Relaxed surfaces of Ta2Ni3 (P4/nmm)

Miller indices refer to the conventional cell with roughly a = 3.2 Å, c = 13.7 Å. A slab's termination, or an adsorbate's site, needn't be the most stable one. Unless it was free, the lattice is the bulk crystal's, which may come from another functional.

A (001) slab (6 Ni and 4 Ta atoms), relaxed in RPBE with the first 5 atoms held:
10
Lattice="3.1903 0 0 0 3.1903 0 0 0 27.3805" pbc="T T F"
Ni 2.393 2.393 6.257
Ta 0.798 0.798 7.53
Ni 2.393 2.393 8.872
Ni 0.798 0.798 10.185
Ta 2.393 2.393 11.509
Ni 0.798 0.798 12.829
Ni 2.393 2.393 14.186
Ta 0.798 0.798 15.5
Ta 2.393 2.393 17.353
Ni 0.798 0.798 18.624

A (001) slab with H added as an adsorbate (1 H, 24 Ni and 16 Ta atoms), relaxed in RPBE with the first 20 atoms held:
41
Lattice="6.3807 0 0 0 6.3807 0 0 0 27.3805" pbc="T T F"
Ni 2.393 2.393 6.257
Ni 5.583 2.393 6.257
Ni 2.393 5.583 6.257
Ni 5.583 5.583 6.257
Ta 0.798 0.798 7.53
Ta 3.988 0.798 7.53
Ta 0.798 3.988 7.53
Ta 3.988 3.988 7.53
Ni 2.393 2.393 8.872
Ni 5.583 2.393 8.872
Ni 2.393 5.583 8.872
Ni 5.583 5.583 8.872
Ni 0.798 0.798 10.185
Ni 3.988 0.798 10.185
Ni 0.798 3.988 10.185
Ni 3.988 3.988 10.185
Ta 2.393 2.393 11.509
Ta 5.583 2.393 11.509
Ta 2.393 5.583 11.509
Ta 5.583 5.583 11.509
Ni 0.797 0.795 12.83
Ni 3.989 0.795 12.83
Ni 0.794 3.989 12.833
Ni 3.992 3.989 12.833
Ni 2.393 2.381 14.185
Ni 5.583 2.377 14.184
Ni 2.393 5.591 14.183
Ni 5.583 5.601 14.193
Ta 0.806 0.801 15.512
Ta 3.979 0.801 15.512
Ta 0.798 3.982 15.482
Ta 3.988 3.982 15.482
Ta 5.583 2.391 17.342
Ta 2.393 5.547 17.33
Ta 5.583 5.573 17.338
Ta 2.393 2.414 17.383
Ni 0.852 0.792 18.612
Ni 3.933 0.792 18.612
Ni 0.764 4.014 18.643
Ni 4.021 4.014 18.643
H 2.393 1.422 19.233

A (001) slab with H added as an adsorbate (1 H, 24 Ni and 16 Ta atoms), relaxed in RPBE with the first 20 atoms held:
41
Lattice="6.3807 0 0 0 6.3807 0 0 0 27.3805" pbc="T T F"
Ni 0.798 0.798 6.257
Ni 3.988 0.798 6.257
Ni 0.798 3.988 6.257
Ni 3.988 3.988 6.257
Ta 2.393 2.393 7.527
Ta 5.583 2.393 7.527
Ta 2.393 5.583 7.527
Ta 5.583 5.583 7.527
Ta 0.798 0.798 9.381
Ta 3.988 0.798 9.381
Ta 0.798 3.988 9.381
Ta 3.988 3.988 9.381
Ni 2.393 2.393 10.695
Ni 5.583 2.393 10.695
Ni 2.393 5.583 10.695
Ni 5.583 5.583 10.695
Ni 0.798 0.798 12.052
Ni 3.988 0.798 12.052
Ni 0.798 3.988 12.052
Ni 3.988 3.988 12.052
Ta 2.399 2.391 13.368
Ta 5.576 2.391 13.368
Ta 2.387 5.583 13.369
Ta 5.589 5.583 13.369
Ni 0.798 0.825 14.702
Ni 3.988 0.776 14.706
Ni 0.798 3.954 14.708
Ni 3.988 4.015 14.7
Ni 2.426 2.382 16.023
Ni 5.549 2.382 16.023
Ni 2.367 5.591 16.006
Ni 5.609 5.591 16.006
Ta 0.798 0.808 17.341
Ta 0.798 3.977 17.343
Ta 3.988 4.018 17.32
Ta 3.988 0.769 17.399
Ni 2.45 2.395 18.622
Ni 5.526 2.395 18.622
Ni 2.338 5.54 18.634
Ni 5.637 5.54 18.634
H 3.988 1.702 19.235

A (001) slab with H added as an adsorbate (1 H, 24 Ni and 16 Ta atoms), relaxed in RPBE with the first 20 atoms held:
41
Lattice="6.3807 0 0 0 6.3807 0 0 0 27.3805" pbc="T T F"
Ni 0.798 0.798 6.257
Ni 3.988 0.798 6.257
Ni 0.798 3.988 6.257
Ni 3.988 3.988 6.257
Ta 2.393 2.393 7.527
Ta 5.583 2.393 7.527
Ta 2.393 5.583 7.527
Ta 5.583 5.583 7.527
Ta 0.798 0.798 9.381
Ta 3.988 0.798 9.381
Ta 0.798 3.988 9.381
Ta 3.988 3.988 9.381
Ni 2.393 2.393 10.695
Ni 5.583 2.393 10.695
Ni 2.393 5.583 10.695
Ni 5.583 5.583 10.695
Ni 0.798 0.798 12.052
Ni 3.988 0.798 12.052
Ni 0.798 3.988 12.052
Ni 3.988 3.988 12.052
Ta 2.398 2.393 13.367
Ta 5.578 2.393 13.367
Ta 2.382 5.583 13.37
Ta 5.594 5.583 13.37
Ni 0.798 0.827 14.708
Ni 3.988 0.764 14.699
Ni 0.798 3.958 14.708
Ni 3.988 4.022 14.699
Ni 2.405 2.393 16.015
Ni 5.571 2.393 16.015
Ni 2.313 5.583 16.011
Ni 5.663 5.583 16.011
Ta 3.988 0.772 17.303
Ta 3.988 4.013 17.303
Ta 0.798 0.807 17.4
Ta 0.798 3.979 17.4
Ni 2.525 2.393 18.612
Ni 5.451 2.393 18.612
Ni 2.428 5.583 18.638
Ni 5.548 5.583 18.638
H 0.798 2.393 18.953

A (001) slab with H added as an adsorbate (1 H, 24 Ni and 16 Ta atoms), relaxed in RPBE with the first 20 atoms held:
41
Lattice="6.3807 0 0 0 6.3807 0 0 0 27.3805" pbc="T T F"
Ni 0.798 0.798 6.257
Ni 3.988 0.798 6.257
Ni 0.798 3.988 6.257
Ni 3.988 3.988 6.257
Ta 2.393 2.393 7.527
Ta 5.583 2.393 7.527
Ta 2.393 5.583 7.527
Ta 5.583 5.583 7.527
Ta 0.798 0.798 9.381
Ta 3.988 0.798 9.381
Ta 0.798 3.988 9.381
Ta 3.988 3.988 9.381
Ni 2.393 2.393 10.695
Ni 5.583 2.393 10.695
Ni 2.393 5.583 10.695
Ni 5.583 5.583 10.695
Ni 0.798 0.798 12.052
Ni 3.988 0.798 12.052
Ni 0.798 3.988 12.052
Ni 3.988 3.988 12.052
Ta 2.394 2.394 13.37
Ta 5.581 2.394 13.37
Ta 2.394 5.581 13.37
Ta 5.581 5.581 13.37
Ni 0.798 0.798 14.694
Ni 3.988 0.798 14.699
Ni 0.798 3.988 14.699
Ni 3.988 3.988 14.713
Ni 2.403 2.403 16.018
Ni 5.573 2.403 16.018
Ni 2.403 5.573 16.018
Ni 5.573 5.573 16.018
Ta 3.988 0.798 17.325
Ta 0.798 3.988 17.325
Ta 0.798 0.798 17.357
Ta 3.988 3.988 17.404
Ni 2.378 2.378 18.64
Ni 5.598 2.378 18.64
Ni 2.378 5.598 18.64
Ni 5.598 5.598 18.64
H 0.798 0.798 19.286
